Relaxed crystal structures

CaZr2O5 (Cmcm), relaxed in r2SCAN:
{"group": "Cmcm", "cell": {"a": 3.984, "b": 10.775, "c": 10.999}, "sites": [["Ca", "4c", 0, 0.1911, 0.25], ["Zr", "8f", 0, 0.1333, 0.5655], ["O", "4c", 0, 0.7994, 0.25], ["O", "8f", 0, 0.0457, 0.1061], ["O", "8f", 0, 0.3064, 0.0597]]}

Sc2GeO5 (Cmcm), relaxed in r2SCAN:
{"group": "Cmcm", "cell": {"a": 3.848, "b": 10.215, "c": 9.879}, "sites": [["Ge", "4c", 0, 0.1762, 0.25], ["Sc", "8f", 0, 0.1398, 0.5688], ["O", "4c", 0, 0.7267, 0.25], ["O", "8f", 0, 0.0502, 0.119], ["O", "8f", 0, 0.2968, 0.0956]]}

SrTi2O5 (Cmcm), relaxed in r2SCAN:
{"group": "Cmcm", "cell": {"a": 3.522, "b": 11.701, "c": 10.768}, "sites": [["Sr", "4c", 0, 0.2057, 0.25], ["Ti", "8f", 0, 0.1007, 0.5773], ["O", "4c", 0, 0.8443, 0.25], ["O", "8f", 0, 0.0497, 0.1021], ["O", "8f", 0, 0.3381, 0.0587]]}

CaTi2O5 (Cmcm), relaxed in r2SCAN:
{"group": "Cmcm", "cell": {"a": 3.683, "b": 10.375, "c": 10.533}, "sites": [["Ca", "4c", 0, 0.1997, 0.25], ["Ti", "8f", 0, 0.124, 0.5664], ["O", "4c", 0, 0.8193, 0.25], ["O", "8f", 0, 0.0448, 0.1051], ["O", "8f", 0, 0.3173, 0.0553]]}

Al2ZrO5 (Cmcm), relaxed in r2SCAN:
{"group": "Cmcm", "cell": {"a": 3.631, "b": 9.532, "c": 10.289}, "sites": [["Zr", "4c", 0, 0.1874, 0.25], ["Al", "8f", 0, 0.1371, 0.5462], ["O", "4c", 0, 0.7798, 0.25], ["O", "8f", 0, 0.0395, 0.1122], ["O", "8f", 0, 0.3102, 0.0605]]}

Ga2HfO5 (Cmcm), relaxed in r2SCAN:
{"group": "Cmcm", "cell": {"a": 3.699, "b": 9.923, "c": 10.456}, "sites": [["Hf", "4c", 0, 0.1857, 0.25], ["Ga", "8f", 0, 0.1353, 0.5506], ["O", "4c", 0, 0.7668, 0.25], ["O", "8f", 0, 0.042, 0.1154], ["O", "8f", 0, 0.3061, 0.0689]]}

Sc2TiO5 (C2/c), relaxed in r2SCAN:
{"group": "C2/c", "cell": {"a": 10.778, "b": 5.108, "c": 7.218, "beta": 112.81}, "sites": [["Ti", "4a", 0, 0, 0], ["Sc", "8f", 0.1358, 0.5009, 0.2389], ["O", "4e", 0, 0.8186, 0.25], ["O", "8f", 0.0763, 0.3261, 0.4526], ["O", "8f", 0.1772, 0.1481, 0.1472]]}

Sc2TiO5 (P1), relaxed in r2SCAN:
{"group": "P1", "cell": {"a": 5.427, "b": 7.686, "c": 10.252, "alpha": 89.72, "beta": 89.61, "gamma": 69.33}, "sites": [["Sc", "1a", 0, 0, 0], ["Sc", "1a", 0.001, 0.3355, 0.19], ["Sc", "1a", 0.4078, 0.4699, 0.6875], ["Sc", "1a", 0.4137, 0.4736, 0.318], ["Sc", "1a", 0.4237, 0.8114, 0.5008], ["Sc", "1a", 0.4874, 0.5, 0.0041], ["Sc", "1a", 0.5063, 0.8348, 0.8129], ["Sc", "1a", 0.9151, 0.9725, 0.3137], ["Ti", "1a", 0.5084, 0.8373, 0.1904], ["Ti", "1a", 0.9103, 0.9735, 0.6904], ["Ti", "1a", 0.9235, 0.3076, 0.4999], ["Ti", "1a", 0.9979, 0.336, 0.8144], ["O", "1a", 0.0616, 0.0374, 0.5071], ["O", "1a", 0.1102, 0.3756, 0.6394], ["O", "1a", 0.1288, 0.3765, 0.3831], ["O", "1a", 0.1656, 0.0705, 0.8197], ["O", "1a", 0.1763, 0.0454, 0.1787], ["O", "1a", 0.2427, 0.7623, 0.6782], ["O", "1a", 0.247, 0.4273, 0.8677], ["O", "1a", 0.2498, 0.7523, 0.3317], ["O", "1a", 0.2873, 0.4226, 0.1422], ["O", "1a", 0.3635, 0.7883, 0.9996], ["O", "1a", 0.5851, 0.5141, 0.5082], ["O", "1a", 0.6249, 0.88, 0.3563], ["O", "1a", 0.6612, 0.5715, 0.1801], ["O", "1a", 0.664, 0.8848, 0.6289], ["O", "1a", 0.667, 0.5442, 0.818], ["O", "1a", 0.7458, 0.2376, 0.6803], ["O", "1a", 0.7581, 0.2535, 0.3314], ["O", "1a", 0.76, 0.9254, 0.1299], ["O", "1a", 0.7989, 0.926, 0.8565], ["O", "1a", 0.858, 0.2893, 0.9986]]}
